Relaxed structures: Mg0.0625Cd0.0625Zn0.875O/ZnO on ZnO(10−10)

Each layer is strained to the substrate's lattice, and an alloy is one quasirandom cell.

A superlattice of the two layers (Cd2Mg2O64Zn60), relaxed in r2SCAN:
128
Lattice="10.428 0 0 0 6.456 0 0 0 22.5453" pbc="T T T"
O 0.655 1.628 0.95
Zn 3.895 1.634 0.904
Zn 9.114 1.641 0.949
O 0.655 4.829 0.95
Zn 3.895 4.823 0.904
Zn 9.114 4.815 0.949
O 5.876 1.609 0.964
O 5.876 4.844 0.964
O 3.164 0 1.683
Mg 1.222 0.001 1.866
O 8.549 0 1.891
Zn 1.296 3.229 1.897
O 3.285 3.229 1.903
Zn 6.484 3.227 1.918
O 8.461 3.228 1.915
Zn 6.574 6.454 1.863
Cd 3.933 0.005 3.7
O 0.679 0.004 3.754
O 6.107 0.001 3.772
Zn 9.112 0.002 3.787
O 0.655 3.232 3.761
Zn 3.889 3.233 3.787
O 5.876 3.23 3.796
Zn 9.118 3.23 3.772
Zn 1.24 1.621 4.744
O 8.526 1.624 4.746
Zn 1.24 4.843 4.744
O 8.525 4.836 4.746
Zn 6.553 1.64 4.755
O 3.203 1.712 4.794
O 3.203 4.754 4.794
Zn 6.553 4.819 4.755
O 0.655 1.61 6.623
Zn 3.895 1.627 6.614
O 5.882 1.624 6.612
Zn 9.118 1.594 6.621
Zn 3.895 4.838 6.614
O 5.882 4.836 6.613
O 0.655 4.852 6.623
Zn 9.117 4.866 6.621
O 3.178 3.232 7.456
Zn 6.568 3.23 7.54
Zn 1.306 0.003 7.552
O 3.298 0.004 7.582
Zn 6.476 0.002 7.573
O 8.454 0.002 7.572
Mg 1.233 3.231 7.552
O 8.544 3.23 7.566
O 0.654 0.002 9.415
Zn 9.116 0.001 9.428
O 0.68 3.23 9.439
O 6.104 3.229 9.443
Zn 3.888 0.005 9.469
O 5.875 0.001 9.453
Cd 3.928 3.232 9.474
Zn 9.112 3.229 9.464
Zn 1.235 1.601 10.414
Zn 6.557 1.586 10.419
O 8.529 1.602 10.412
Zn 1.236 4.859 10.414
Zn 6.556 4.872 10.418
O 8.529 4.857 10.412
O 3.194 1.495 10.518
O 3.194 4.969 10.517
O 0.652 1.612 12.295
Zn 3.894 1.59 12.332
O 5.877 1.61 12.268
Zn 9.111 1.61 12.295
O 0.652 4.843 12.295
O 5.877 4.844 12.268
Zn 9.111 4.845 12.295
Zn 3.893 4.867 12.332
Zn 1.292 0 13.228
O 8.473 0 13.229
Zn 1.295 3.227 13.22
O 3.273 3.228 13.234
Zn 6.498 3.227 13.215
O 8.473 3.228 13.22
Zn 6.5 6.455 13.227
O 3.262 0 13.29
O 0.66 3.225 15.087
Zn 3.896 3.226 15.099
O 5.874 3.225 15.084
Zn 9.113 3.225 15.084
O 0.655 6.453 15.095
Zn 3.903 6.454 15.132
O 5.88 6.453 15.095
Zn 9.11 6.453 15.093
Zn 1.288 1.611 16.026
O 3.263 1.618 16.036
Zn 6.507 1.615 16.027
O 8.481 1.614 16.026
Zn 1.288 4.839 16.026
O 3.263 4.834 16.036
Zn 6.508 4.835 16.027
O 8.482 4.836 16.026
O 0.658 1.608 17.892
Zn 3.899 1.608 17.892
O 5.876 1.609 17.893
Zn 9.112 1.609 17.891
O 0.658 4.842 17.892
Zn 3.9 4.842 17.892
O 5.876 4.84 17.893
Zn 9.112 4.84 17.891
Zn 1.287 3.225 18.819
O 3.262 3.225 18.804
Zn 6.507 3.224 18.823
O 8.481 3.225 18.825
Zn 1.289 6.453 18.831
O 3.265 6.453 18.824
Zn 6.505 6.452 18.832
O 8.481 6.453 18.833
O 0.653 3.226 20.683
Zn 3.904 3.226 20.655
O 5.88 3.225 20.692
Zn 9.108 3.226 20.69
O 0.66 6.454 20.7
Zn 3.893 6.454 20.69
O 5.872 6.453 20.7
Zn 9.113 6.454 20.7
Zn 1.287 1.622 21.63
O 3.264 1.629 21.59
Zn 6.502 1.613 21.633
O 8.477 1.614 21.634
Zn 1.287 4.83 21.63
O 3.264 4.824 21.59
Zn 6.502 4.838 21.633
O 8.477 4.838 21.634
